Relaxed crystal structures

TlFe(SeO4)2 (P321), relaxed in r2SCAN+U:
{"group": "P321", "cell": {"a": 5.051, "c": 8.559}, "sites": [["Tl", "1a", 0, 0, 0], ["Fe", "1b", 0, 0, 0.5], ["Se", "2d", "1/3", "2/3", 0.2847], ["O", "2d", "1/3", "2/3", 0.0954], ["O", "6g", 0.0595, 0.7281, 0.3478]]}

Pb2FeOsO6 (I4/m), relaxed in r2SCAN+U:
{"group": "I4/m", "cell": {"a": 5.545, "c": 8.094}, "sites": [["Pb", "4d", 0, 0.5, 0.25], ["Fe", "2a", 0, 0, 0], ["Os", "2b", 0, 0, 0.5], ["O", "4e", 0, 0, 0.2567], ["O", "8h", 0.291, 0.216, 0]]}

FeGeOsO6 (P312), relaxed in r2SCAN+U:
{"group": "P312", "cell": {"a": 4.962, "c": 4.337}, "sites": [["Fe", "1a", 0, 0, 0], ["Os", "1d", "1/3", "2/3", 0.5], ["Ge", "1f", "2/3", "1/3", 0.5], ["O", "6l", 0.3506, 0.0086, 0.2627]]}

FeTiOsO6 (P312), relaxed in r2SCAN+U:
{"group": "P312", "cell": {"a": 4.974, "c": 4.409}, "sites": [["Fe", "1a", 0, 0, 0], ["Os", "1d", "1/3", "2/3", 0.5], ["Ti", "1f", "2/3", "1/3", 0.5], ["O", "6l", 0.3395, -0.0008, 0.2592]]}

FeAlIrO6 (P312), relaxed in r2SCAN+U:
{"group": "P312", "cell": {"a": 4.893, "c": 4.329}, "sites": [["Fe", "1a", 0, 0, 0], ["Ir", "1d", "1/3", "2/3", 0.5], ["Al", "1f", "2/3", "1/3", 0.5], ["O", "6l", 0.3486, 0.006, 0.2619]]}

FePtOsO6 (P312), relaxed in r2SCAN+U:
{"group": "P312", "cell": {"a": 5.074, "c": 4.342}, "sites": [["Fe", "1a", 0, 0, 0], ["Os", "1d", "1/3", "2/3", 0.5], ["Pt", "1f", "2/3", "1/3", 0.5], ["O", "6l", 0.3361, 0.9913, 0.2547]]}
